Relaxed structures from a DFT study of HF adsorbed on TiN(111), with a full layer of F in the places of the next N

They can include metastable forms and reference structures, such as a clean host or a free molecule. Learned potentials proposed many of the starting structures, and made any amorphous part.

A slab (F13HN36O12Ti48), relaxed in r2SCAN+rVV10 with the first 48 atoms held:
110
Lattice="10.3475 0 0 -5.1737 8.9612 0 0 0 26" pbc="T T F"
O 1.725 0 5
O 6.898 0 5
O -0.862 1.494 5
O 4.311 1.494 5
O 1.725 2.987 5
O 6.898 2.987 5
O -0.862 4.481 5
O 4.311 4.481 5
O -3.449 5.974 5
O 1.725 5.974 5
O -0.862 7.468 5
O 4.311 7.468 5
Ti 3.449 0 5.95
Ti 8.623 0 5.95
Ti 0.862 1.494 5.95
Ti 6.036 1.494 5.95
Ti -1.725 2.987 5.95
Ti 3.449 2.987 5.95
Ti 0.862 4.481 5.95
Ti 6.036 4.481 5.95
Ti -1.725 5.974 5.95
Ti 3.449 5.974 5.95
Ti -4.311 7.468 5.95
Ti 0.862 7.468 5.95
N 0 0 7.17
N 5.174 0 7.17
N 2.587 1.494 7.17
N 7.761 1.494 7.17
N 0 2.987 7.17
N 5.174 2.987 7.17
N -2.587 4.481 7.17
N 2.587 4.481 7.17
N 0 5.974 7.17
N 5.174 5.974 7.17
N -2.587 7.468 7.17
N 2.587 7.468 7.17
Ti 1.725 0 8.389
Ti 6.898 0 8.389
Ti -0.862 1.494 8.389
Ti 4.311 1.494 8.389
Ti 1.725 2.987 8.389
Ti 6.898 2.987 8.389
Ti -0.862 4.481 8.389
Ti 4.311 4.481 8.389
Ti -3.449 5.974 8.389
Ti 1.725 5.974 8.389
Ti -0.862 7.468 8.389
Ti 4.311 7.468 8.389
N 3.455 0.001 9.625
N 8.626 0.004 9.635
N 0.86 1.499 9.625
N 6.036 1.494 9.617
N -1.718 2.988 9.625
N 3.452 2.992 9.635
N 0.863 4.481 9.617
N 6.034 4.486 9.625
N -1.722 5.979 9.635
N 3.455 5.975 9.625
N -4.311 7.468 9.617
N 0.86 7.474 9.625
Ti 5.182 0.016 10.873
Ti 2.579 1.48 10.865
Ti 7.747 1.507 10.87
Ti 0.01 3.002 10.873
Ti 5.192 2.981 10.873
Ti 2.572 4.494 10.873
Ti 7.753 4.467 10.868
Ti 0.019 5.969 10.87
Ti 5.183 5.989 10.871
Ti -2.602 7.481 10.873
Ti 2.579 7.455 10.868
Ti -5.155 8.955 10.873
N 6.897 2.985 12.032
N 1.723 5.972 12.033
N -3.451 8.958 12.032
N 6.887 0.006 12.094
N -0.855 1.503 12.113
N 4.323 1.488 12.095
N 1.714 2.994 12.094
N -0.852 4.474 12.094
N 4.317 4.49 12.114
N 6.887 5.98 12.095
N -0.858 7.479 12.113
N 4.322 7.461 12.095
Ti 3.388 0.024 13.178
Ti 0.914 1.453 13.178
Ti 6.067 1.542 13.178
Ti 3.438 2.968 13.169
Ti 8.56 3.011 13.181
Ti 6.091 4.441 13.181
Ti 0.889 4.531 13.178
Ti -1.736 5.952 13.173
Ti 3.387 6.001 13.181
Ti 0.915 7.426 13.181
Ti -4.283 7.516 13.182
Ti 3.435 8.94 13.173
F 5.173 0.007 14.352
F 10.326 0.017 14.422
F 7.779 1.484 14.431
F 0.006 2.99 14.352
F 5.153 2.997 14.431
F 2.607 4.468 14.432
F -0.017 5.985 14.431
F 5.175 5.977 14.351
F -2.561 7.457 14.424
F 2.602 1.52 14.521
F -2.574 4.5 14.477
F 2.598 7.489 14.478
H 2.247 0.914 16.225
F 1.9 0.326 16.851

A slab (F13HN36O12Ti48), relaxed in r2SCAN+rVV10 with the first 48 atoms held:
110
Lattice="10.3475 0 0 -5.1737 8.9612 0 0 0 26" pbc="T T F"
O 1.725 0 5
O 6.898 0 5
O -0.862 1.494 5
O 4.311 1.494 5
O 1.725 2.987 5
O 6.898 2.987 5
O -0.862 4.481 5
O 4.311 4.481 5
O -3.449 5.974 5
O 1.725 5.974 5
O -0.862 7.468 5
O 4.311 7.468 5
Ti 3.449 0 5.95
Ti 8.623 0 5.95
Ti 0.862 1.494 5.95
Ti 6.036 1.494 5.95
Ti -1.725 2.987 5.95
Ti 3.449 2.987 5.95
Ti 0.862 4.481 5.95
Ti 6.036 4.481 5.95
Ti -1.725 5.974 5.95
Ti 3.449 5.974 5.95
Ti -4.311 7.468 5.95
Ti 0.862 7.468 5.95
N 0 0 7.17
N 5.174 0 7.17
N 2.587 1.494 7.17
N 7.761 1.494 7.17
N 0 2.987 7.17
N 5.174 2.987 7.17
N -2.587 4.481 7.17
N 2.587 4.481 7.17
N 0 5.974 7.17
N 5.174 5.974 7.17
N -2.587 7.468 7.17
N 2.587 7.468 7.17
Ti 1.725 0 8.389
Ti 6.898 0 8.389
Ti -0.862 1.494 8.389
Ti 4.311 1.494 8.389
Ti 1.725 2.987 8.389
Ti 6.898 2.987 8.389
Ti -0.862 4.481 8.389
Ti 4.311 4.481 8.389
Ti -3.449 5.974 8.389
Ti 1.725 5.974 8.389
Ti -0.862 7.468 8.389
Ti 4.311 7.468 8.389
N 3.455 0.001 9.625
N 8.626 0.005 9.636
N 0.86 1.499 9.625
N 6.036 1.494 9.617
N -1.718 2.988 9.625
N 3.452 2.991 9.636
N 0.863 4.481 9.617
N 6.034 4.487 9.625
N -1.722 5.979 9.636
N 3.456 5.976 9.625
N -4.311 7.468 9.618
N 0.86 7.474 9.625
Ti 5.182 0.015 10.872
Ti 2.579 1.481 10.868
Ti 7.747 1.506 10.872
Ti 0.009 3.002 10.872
Ti 5.192 2.983 10.872
Ti 2.574 4.494 10.872
Ti 7.753 4.468 10.867
Ti 0.018 5.969 10.872
Ti 5.182 5.989 10.873
Ti -2.601 7.481 10.873
Ti 2.579 7.455 10.867
Ti -5.155 8.955 10.873
N 1.725 0.001 12.027
N 6.899 2.982 12.027
N 1.72 5.972 12.027
N 6.886 0.006 12.095
N -0.857 1.504 12.114
N 4.321 1.487 12.095
N 1.714 2.993 12.096
N -0.851 4.473 12.095
N 4.318 4.493 12.117
N 6.885 5.981 12.101
N -0.856 7.478 12.114
N 4.323 7.46 12.101
Ti 3.384 0.023 13.183
Ti 0.915 1.449 13.183
Ti 6.064 1.544 13.179
Ti 3.438 2.967 13.171
Ti 8.559 3.014 13.182
Ti 6.095 4.429 13.177
Ti 0.892 4.53 13.179
Ti -1.735 5.953 13.172
Ti 3.375 5.999 13.177
Ti 0.917 7.426 13.182
Ti -4.275 7.53 13.178
Ti 3.436 8.941 13.172
F 5.178 0.006 14.349
F 0.003 2.993 14.349
F 10.324 0.014 14.427
F 7.778 1.484 14.431
F 5.156 3.002 14.435
F 2.608 4.473 14.435
F -0.018 5.985 14.431
F 5.172 5.972 14.384
F -2.563 7.454 14.426
F 2.601 1.519 14.475
F -2.58 4.504 14.481
F 2.603 7.486 14.481
H 5.467 6.479 16.127
F 5.795 7.037 16.79

A slab (F13HN36O12Ti48), relaxed in rev-vdW-DF2 with the first 48 atoms held:
110
Lattice="10.362 0 0 -5.181 8.9737 0 0 0 26.0364" pbc="T T F"
O 1.727 0 5.007
O 6.908 0 5.007
O -0.863 1.496 5.007
O 4.317 1.496 5.007
O 1.727 2.991 5.007
O 6.908 2.991 5.007
O -0.863 4.487 5.007
O 4.317 4.487 5.007
O -3.454 5.982 5.007
O 1.727 5.982 5.007
O -0.863 7.479 5.007
O 4.317 7.479 5.007
Ti 3.454 0 5.958
Ti 8.635 0 5.958
Ti 0.863 1.496 5.958
Ti 6.045 1.496 5.958
Ti -1.727 2.991 5.958
Ti 3.454 2.991 5.958
Ti 0.863 4.487 5.958
Ti 6.045 4.487 5.958
Ti -1.727 5.982 5.958
Ti 3.454 5.982 5.958
Ti -4.317 7.479 5.958
Ti 0.863 7.479 5.958
N 0 0 7.18
N 5.181 0 7.18
N 2.591 1.496 7.18
N 7.772 1.496 7.18
N 0 2.991 7.18
N 5.181 2.991 7.18
N -2.591 4.487 7.18
N 2.591 4.487 7.18
N 0 5.982 7.18
N 5.181 5.982 7.18
N -2.591 7.479 7.18
N 2.591 7.479 7.18
Ti 1.727 0 8.401
Ti 6.908 0 8.401
Ti -0.863 1.496 8.401
Ti 4.317 1.496 8.401
Ti 1.727 2.991 8.401
Ti 6.908 2.991 8.401
Ti -0.863 4.487 8.401
Ti 4.317 4.487 8.401
Ti -3.454 5.982 8.401
Ti 1.727 5.982 8.401
Ti -0.863 7.479 8.401
Ti 4.317 7.479 8.401
N 3.459 0.001 9.639
N 8.637 0.004 9.647
N 0.862 1.501 9.639
N 6.045 1.496 9.633
N -1.722 2.992 9.639
N 3.456 2.995 9.648
N 0.864 4.487 9.633
N 6.042 4.492 9.639
N -1.725 5.986 9.647
N 3.46 5.984 9.639
N -4.317 7.478 9.633
N 0.862 7.483 9.639
Ti 5.188 0.012 10.886
Ti 2.584 1.486 10.881
Ti 7.76 1.506 10.885
Ti 0.007 3.003 10.886
Ti 5.195 2.988 10.884
Ti 2.58 4.497 10.884
Ti 7.766 4.477 10.88
Ti 0.015 5.978 10.885
Ti 5.188 5.994 10.887
Ti -2.602 7.488 10.884
Ti 2.585 7.468 10.88
Ti -5.167 8.969 10.885
N 1.728 0.002 12.055
N 6.899 0.005 12.109
N -0.859 1.504 12.126
N 4.326 1.49 12.109
N 1.718 2.996 12.109
N 6.909 2.988 12.055
N -0.855 4.481 12.109
N 4.323 4.496 12.129
N 1.724 5.981 12.055
N 6.898 5.987 12.112
N -0.858 7.486 12.127
N 4.327 7.472 12.113
Ti 3.404 0.019 13.198
Ti 0.905 1.461 13.199
Ti 6.067 1.536 13.197
Ti 3.444 2.974 13.192
Ti 8.585 3.012 13.198
Ti 6.092 4.444 13.193
Ti 0.887 4.526 13.197
Ti -1.737 5.965 13.192
Ti 3.393 6.002 13.193
Ti 0.907 7.445 13.199
Ti -4.288 7.529 13.191
Ti 3.443 8.957 13.193
F 5.184 0.004 14.396
F 0.003 2.996 14.396
F 5.183 5.985 14.432
F 10.349 0.007 14.46
F 2.6 1.512 14.497
F 7.786 1.489 14.461
F 5.169 3.005 14.464
F -2.586 4.503 14.5
F 2.608 4.483 14.465
F -0.013 5.992 14.461
F -2.578 7.47 14.461
F 2.602 7.489 14.5
H 5.321 6.309 16.237
F 5.465 6.661 17.095

A slab (F13HN36O12Ti48), relaxed in vdW-DF2 with the first 48 atoms held:
110
Lattice="10.6041 0 0 -5.3021 9.1834 0 0 0 26.6448" pbc="T T F"
O 1.768 0 5.124
O 7.069 0 5.124
O -0.883 1.531 5.124
O 4.418 1.531 5.124
O 1.768 3.061 5.124
O 7.069 3.061 5.124
O -0.883 4.592 5.124
O 4.418 4.592 5.124
O -3.535 6.122 5.124
O 1.768 6.122 5.124
O -0.883 7.653 5.124
O 4.418 7.653 5.124
Ti 3.534 0 6.098
Ti 8.837 0 6.098
Ti 0.883 1.531 6.098
Ti 6.186 1.531 6.098
Ti -1.768 3.061 6.098
Ti 3.534 3.061 6.098
Ti 0.883 4.592 6.098
Ti 6.186 4.592 6.098
Ti -1.768 6.122 6.098
Ti 3.534 6.122 6.098
Ti -4.418 7.653 6.098
Ti 0.883 7.653 6.098
N 0 0 7.348
N 5.302 0 7.348
N 2.651 1.531 7.348
N 7.953 1.531 7.348
N 0 3.061 7.348
N 5.302 3.061 7.348
N -2.651 4.592 7.348
N 2.651 4.592 7.348
N 0 6.122 7.348
N 5.302 6.122 7.348
N -2.651 7.653 7.348
N 2.651 7.653 7.348
Ti 1.768 0 8.597
Ti 7.069 0 8.597
Ti -0.883 1.531 8.597
Ti 4.418 1.531 8.597
Ti 1.768 3.061 8.597
Ti 7.069 3.061 8.597
Ti -0.883 4.592 8.597
Ti 4.418 4.592 8.597
Ti -3.535 6.122 8.597
Ti 1.768 6.122 8.597
Ti -0.883 7.653 8.597
Ti 4.418 7.653 8.597
N 3.539 0.001 9.861
N 8.838 0.004 9.868
N 0.882 1.535 9.861
N 6.186 1.531 9.856
N -1.763 3.062 9.861
N 3.536 3.064 9.868
N 0.884 4.592 9.856
N 6.184 4.596 9.861
N -1.765 6.126 9.868
N 3.539 6.123 9.861
N -4.418 7.653 9.856
N 0.882 7.657 9.861
Ti 5.308 0.011 11.139
Ti 2.646 1.521 11.135
Ti 7.942 1.541 11.138
Ti 0.006 3.072 11.139
Ti 5.315 3.058 11.136
Ti 2.641 4.602 11.137
Ti 7.948 4.583 11.133
Ti 0.014 6.118 11.138
Ti 5.308 6.133 11.139
Ti 2.646 7.644 11.133
Ti -2.662 7.662 11.137
Ti -5.289 9.179 11.137
N 1.768 0.002 12.352
N 7.063 0.004 12.391
N -0.881 1.537 12.407
N 4.425 1.527 12.391
N 1.761 3.065 12.391
N 7.07 3.057 12.352
N -0.877 4.588 12.391
N 4.423 4.599 12.409
N 1.763 6.121 12.352
N 7.062 6.126 12.395
N 4.426 7.648 12.395
N -0.88 7.658 12.407
Ti 3.496 0.016 13.502
Ti 0.917 1.505 13.502
Ti 6.201 1.56 13.5
Ti 3.526 3.046 13.496
Ti 8.798 3.08 13.502
Ti 0.901 4.62 13.5
Ti 6.226 4.557 13.495
Ti -1.776 6.106 13.497
Ti 3.485 6.14 13.495
Ti 0.919 7.629 13.502
Ti -4.395 7.693 13.495
Ti 3.525 9.168 13.497
F 5.304 0.003 14.719
F 0.001 3.065 14.719
F 10.593 0.006 14.765
F 2.658 1.543 14.799
F 7.964 1.527 14.767
F 5.293 3.073 14.771
F -2.65 4.604 14.804
F 2.665 4.59 14.77
F -0.009 6.13 14.767
F 5.301 6.121 14.753
F -2.641 7.647 14.764
F 2.661 7.66 14.804
H 5.542 6.526 16.582
F 5.806 6.975 17.363
